Relaxed structures: amorphous Si67Al33 oxynitride with 39% N

A learned potential made each cell by melting and quenching, and DFT then relaxed it at 0 K.

A cell of the glass, with its volume free (Al13N25O38Si28), relaxed in r2SCAN+rVV10:
104
Lattice="10.579 0 0 0 10.579 0 0 0 10.579" pbc="T T T"
N 7.737 1.046 0.024
Al 9.258 4.512 0.254
O 3.347 3.726 0.445
O 1.672 7.051 0.424
Si 7.24 9.906 0.533
O 9.785 6.138 0.895
O 5.654 9.978 0.879
O 5.955 2.273 0.975
O 0.746 3.72 0.998
N 5.8 5.019 1.122
Si 3.142 7.344 1.089
Al 8.46 7.722 1.096
Al 4.191 2.117 1.194
O 10.121 8.529 1.246
N 0.256 0.935 1.385
O 8.137 3.737 1.397
Si 0.408 7.157 1.419
Si 7.479 2.163 1.617
Si 4.204 4.689 1.552
O 3.72 0.659 1.913
O 3.347 5.95 1.926
O 8.056 9.46 1.878
Si 0.587 2.45 2.114
Si 4.47 9.823 2.059
N 3.231 8.588 2.155
Al 9.761 10.179 2.263
O 7.607 6.747 2.356
O 8.574 1.156 2.522
Al 7.016 4.721 2.596
O 4.284 3.51 2.661
O 1.975 2.433 2.853
O 0.808 7.105 2.989
O 10.036 3.104 3.085
N 7.095 2.804 3.323
N 5.041 9.293 3.566
Si 8.773 2.303 3.737
Al 3.258 2.7 3.931
Si 3.559 8.41 3.892
N 10.418 9.63 3.878
Si 7.657 6.917 4.052
Si 10.539 7.957 4.171
N 6.888 5.418 4.316
O 9.253 6.969 4.315
N 4.564 1.541 4.431
Si 6.205 1.886 4.597
O 3.514 6.934 4.587
O 7.072 0.53 4.738
N 2.709 9.564 4.818
Al 6.268 9.596 4.815
O 7.087 8.112 4.942
Al 1.045 10.288 5.147
Si 3.663 0.324 5.219
O 9.229 2.07 5.207
O 2.784 3.897 5.209
N 2.249 1.306 5.605
O 0.677 7.886 5.623
Al 3.304 5.608 5.676
Si 6.464 4.7 5.782
N 6.445 2.928 5.901
O 4.984 10.128 6.149
Si 2.298 2.785 6.415
N 4.904 5.067 6.448
O 10.547 0.167 6.66
Al 9.986 1.929 6.719
O 1.879 5.717 6.878
N 0.748 3.175 7.025
N 7.716 4.634 7.023
Al 0.683 7.128 7.147
Si 7.348 2.991 7.323
N 3.504 2.906 7.745
Si 0.833 4.688 7.772
O 7.787 7.108 7.765
O 8.445 9.473 7.786
Si 4.959 10.019 7.813
N 8.507 1.93 7.869
Si 4.758 4.155 7.894
N 10.153 5.814 7.902
Si 9.994 9.905 7.984
Si 8.457 5.696 8.1
O 0.569 8.684 8.124
N 3.348 10.514 8.191
O 3.035 7.651 8.287
N 5.587 8.457 8.259
O 6.055 0.443 8.431
Si 7.348 8.448 8.518
O 6.095 3.166 8.591
Si 3.221 1.52 8.842
Al 2.244 9.145 8.795
Si 4.492 7.252 8.911
N 5.004 5.533 9.03
O 1.566 4.606 9.244
N 10.169 0.349 9.329
Si 9.012 1.608 9.47
Al 6.077 1.612 9.737
N 7.908 5.302 9.728
N 1.839 1.876 9.817
O 9.595 3.03 9.95
O 4.349 1.641 10.006
Si 6.296 5.245 10.132
N 7.64 8.527 10.186
O 1.797 9.78 10.332
Si 1.803 3.487 10.354
Si 0.909 0.532 10.465
O 4.266 7.54 10.515

A cell of the glass, with its volume free (Al13N23O37Si26), relaxed in r2SCAN+rVV10:
99
Lattice="10.4806 0 0 0 10.4806 0 0 0 10.4806" pbc="T T T"
Al 8.254 0.842 0.292
O 1.731 6.447 0.284
O 5.232 8.454 0.31
N 8.034 4.25 0.497
Si 0.525 9.765 0.469
O 5.155 3.069 0.64
Al 4.381 4.788 0.634
O 7.441 9.845 0.632
Al 9.791 4.648 0.721
Si 0.578 7.365 1.004
O 2.356 2.084 1.066
N 9.968 0.443 1.268
Si 6.506 8.75 1.258
O 7.276 7.297 1.501
N 9.817 6.32 1.56
O 7.334 1.826 1.707
Si 8.02 3.432 1.934
N 0.947 8.832 1.913
Si 5.784 2.484 2.095
N 3.479 4.543 2.216
N 9.685 3.457 2.321
Si 3.054 2.857 2.381
Si 8.611 7.143 2.433
Al 0.17 1.868 2.478
O 5.825 9.128 2.665
Si 10.154 9.721 2.688
O 3.665 7.341 2.841
N 6.634 3.753 2.93
O 8.911 8.701 2.912
N 4.415 1.894 2.972
O 1.285 5.911 2.966
Si 2.87 5.919 3.155
Al 10.238 5.085 3.339
O 1.807 2.633 3.475
Si 4.784 8.311 3.62
N 10.425 0.507 3.756
N 8.62 6.194 3.866
O 5.646 7.182 4.436
N 4.159 9.781 4.391
Si 4.643 0.991 4.555
Si 6.322 3.456 4.578
N 0.049 4.054 4.832
O 2.972 5.761 4.77
N 6.181 1.758 4.892
O 4.932 4.151 4.886
Al 7.027 6.283 4.926
Si 1.369 3.138 5.124
O 0.207 8.058 5.082
Si 10.111 0.896 5.338
O 8.738 1.824 5.437
O 7.399 4.381 5.447
Al 9.377 7.005 5.394
Si 3.744 4.802 5.775
O 0.852 1.792 5.9
Si 3.335 9.787 5.905
Si 7.282 1.135 6.032
Al 9.129 3.907 5.981
O 7.79 7.456 6.043
N 3.769 0.98 6.171
N 2.702 3.497 6.151
O 6.973 10.082 6.242
O 1.791 9.743 6.348
O 3.732 8.28 6.368
Si 0.411 8.952 6.403
O 9.803 10.175 6.365
O 9.569 5.67 6.494
N 4.438 5.614 7.053
Al 7.171 8.647 7.234
Si 3.165 2.246 7.276
O 7.288 2.005 7.356
Si 4.322 7.266 7.434
O 0.05 8.005 7.645
N 9.418 3.626 7.867
O 4.565 2.86 8.129
Si 9.915 5.323 8.054
N 5.811 7.808 8.078
O 1.076 5.537 8.235
Al 5.014 4.642 8.482
O 8.292 8.966 8.524
N 2.025 2.04 8.58
O 6.841 4.099 8.626
Si 7.967 2.726 8.653
Al 0.27 2.711 8.943
O 3.567 7.359 8.923
Si 9.444 7.937 8.908
N 8.926 6.274 9.076
O 9.259 1.781 9.477
Al 5.301 2.011 9.568
Si 5.089 7.435 9.584
O 6.983 1.715 9.694
O 3.302 4.631 9.681
Si 1.736 5.17 9.715
Al 7.378 5.419 9.797
O 4.127 0.844 9.935
Si 2.59 1.286 10.039
N 5.543 5.81 10.047
O 1.7 10.432 10.122
N 0.635 3.993 10.218
N 10.333 8.389 10.249

A cell of the glass, with its volume free (Al13N23O35Si25), relaxed in r2SCAN+rVV10:
96
Lattice="10.5039 0 0 0 10.5039 0 0 0 10.5039" pbc="T T T"
O 3.568 3.595 0.023
N 9.837 1.203 0.076
Si 8.194 6.821 0.06
N 4.914 9.136 0.44
N 0.591 4.063 0.641
O 7.831 10.164 0.624
O 8.908 5.575 0.701
Si 0.048 5.65 0.764
Si 4.353 7.612 0.919
O 7.194 7.559 0.925
Si 3.934 2.343 0.954
O 2.729 7.538 1.096
N 2.655 1.222 1.152
N 7.367 2.334 1.166
Al 6.503 9.128 1.296
Si 8.598 1.024 1.352
O 0.347 6.883 1.878
O 1.241 9.566 1.933
Si 1.658 8.002 2.199
N 4.83 2.986 2.262
O 4.961 7.128 2.352
Si 1.814 0.55 2.496
Al 0.821 3.54 2.525
O 2.41 4.259 2.625
Si 6.51 2.704 2.67
N 8.791 0.382 2.895
N 0.649 1.729 2.942
N 6.448 9.102 3.117
Si 3.752 3.81 3.339
N 10.157 4.688 3.419
N 7.221 4.02 3.584
N 6.524 1.414 3.746
Al 0.211 6.422 3.717
Si 5.608 7.727 3.75
N 1.754 7.497 3.805
Si 7.286 10.414 3.755
O 2.513 0.084 3.933
Si 9.928 1.128 3.975
O 4.595 4.99 4.023
Si 8.871 3.983 4.32
O 3.285 2.815 4.531
O 9.495 7.475 4.474
Si 6.113 4.917 4.584
N 6.573 6.557 4.639
O 9.176 2.408 4.651
O 4.318 8.032 4.727
N 0.005 10.408 5.079
Si 2.778 7.738 5.152
O 7.809 9.946 5.202
Al 6.288 1.982 5.432
Al 8.221 6.569 5.381
Al 9.278 9.056 5.382
Si 1.677 10.408 5.364
O 4.84 1.053 5.807
Si 3.572 1.95 5.837
N 8.688 4.848 5.816
O 5.927 3.767 5.884
O 2.546 6.323 6
O 2.111 1.292 6.249
N 2.274 9.059 6.22
O 0.535 3.634 6.481
O 8.429 7.835 6.6
O 7.231 1.623 6.797
O 3.642 2.989 7.146
Si 9.82 4.508 7.079
Al 1.81 3.009 7.445
O 10.389 6.046 7.403
Si 3.076 6.001 7.499
Al 5.223 3.9 7.596
N 4.716 5.597 7.685
Si 6.89 0.531 7.876
Si 7.775 8.232 8.032
Si 2.294 8.908 7.997
N 8.106 9.853 8.128
O 5.438 0.024 8.271
O 2.191 4.838 8.296
N 3.305 7.546 8.293
O 6.279 7.73 8.337
O 0.688 8.439 8.279
O 9.375 3.877 8.544
Si 10.444 7.06 8.631
Si 4.891 6.933 8.706
N 1.346 2.443 9.099
O 6.059 3.486 9.098
N 2.634 10.189 9.062
N 8.808 7.402 9.154
O 7.438 1.392 9.254
Al 8.691 0.119 9.619
Al 4.401 10.304 9.668
Al 10.192 2.913 9.784
Al 2.055 4 9.896
O 0.613 6.4 9.942
Al 1.688 0.905 10.027
Si 6.477 2.356 10.151
O 4.85 6.529 10.286
O 5.057 1.481 10.499

A cell of the glass, with its volume free (Al13N25O38Si28), relaxed in r2SCAN+rVV10:
104
Lattice="10.5864 0 0 0 10.5864 0 0 0 10.5864" pbc="T T T"
Al 0.995 4.921 0.157
O 8.316 2.059 0.321
N 7.697 6.766 0.288
Si 0.569 0.726 0.444
N 9.783 4.609 0.351
Si 8.174 5.161 0.497
Si 6 7.016 0.508
O 0.452 2.389 0.553
N 2.039 10.443 0.603
N 4.978 5.695 0.869
O 5.704 2.822 1.093
Si 3.247 5.851 1.196
Si 8.396 10.236 1.24
Si 5.445 9.976 1.31
O 6.839 0.232 1.41
N 9.971 0.332 1.732
Si 5.764 4.351 1.707
O 2.074 4.603 1.718
N 5.856 8.261 1.682
N 7.405 4.709 1.988
Si 2.652 0.064 2.259
O 3.083 7.096 2.315
O 2.502 1.671 2.398
N 4.232 10.092 2.455
O 8.461 9.25 2.617
Al 1.834 3.171 2.843
O 4.64 4.33 2.869
Al 4.384 8.305 2.934
Al 10.375 9.504 3.003
Al 7.138 8.222 3.133
O 0.081 7.706 3.248
N 1.663 9.678 3.308
Al 9.659 1.413 3.593
Al 8.126 5.028 3.62
O 8.117 6.886 3.603
Al 1.91 7.731 3.724
O 7.969 1.802 3.75
O 0.404 2.612 3.87
O 9.773 5.334 4.248
O 5.759 8.22 4.2
Si 9.656 6.949 4.33
O 2.678 3.658 4.398
Si 4.327 3.912 4.391
O 3.445 8.289 4.51
N 10.118 10.495 4.625
N 5.069 2.378 4.652
Si 6.839 2.379 4.79
N 7.158 4.06 4.819
O 1.751 6.367 4.827
Al 1.413 10.406 5.079
O 2.551 1.218 5.207
O 4.613 5.317 5.178
Al 1.383 2.812 5.481
Si 4.728 8.615 5.462
Si 4.154 1.268 5.645
O 7.607 9.652 5.599
N 4.935 10.317 5.737
N 9.657 7.937 5.756
Si 9.243 9.691 5.892
O 6.957 1.496 6.188
O 7.765 6.292 6.178
Si 7.207 4.802 6.309
Si 1.796 5.873 6.346
O 0.953 4.391 6.356
O 1.676 9.516 6.515
Si 6.532 10.531 6.484
Si 4.657 5.882 6.738
O 0.619 1.869 6.762
N 4.89 7.595 6.793
O 4.083 2.111 7.06
Si 8.976 6.983 7.069
O 7.967 3.767 7.32
N 3.158 5.366 7.315
O 1.451 7.113 7.302
N 5.873 4.918 7.424
N 9.435 10.529 7.365
O 9.768 5.748 7.701
Al 10.468 4.195 7.828
Si 1.759 8.614 7.875
Si 10.234 1.315 7.953
O 6.222 9.973 7.955
N 8.493 8.018 8.254
Al 5.005 8.727 8.309
Si 6.729 3.834 8.421
Si 4.315 2.297 8.66
N 9.765 2.753 8.707
N 3.22 9.072 8.715
Si 2.798 4.961 8.927
Al 9.633 9.457 8.871
N 6.016 2.315 8.98
O 1.255 4.337 9.018
O 0.601 8.72 8.966
O 3.302 1.236 9.321
O 3.817 3.74 9.262
O 0.025 0.503 9.482
O 5.974 7.847 9.609
Si 7.767 8.034 9.708
Si 3.208 10.299 9.893
N 7.27 4.214 9.971
N 2.498 5.996 10.287
Si 9.643 2.959 10.366
N 8.474 9.43 10.37
O 4.773 10.126 10.445
Si 6.8 2.619 10.493
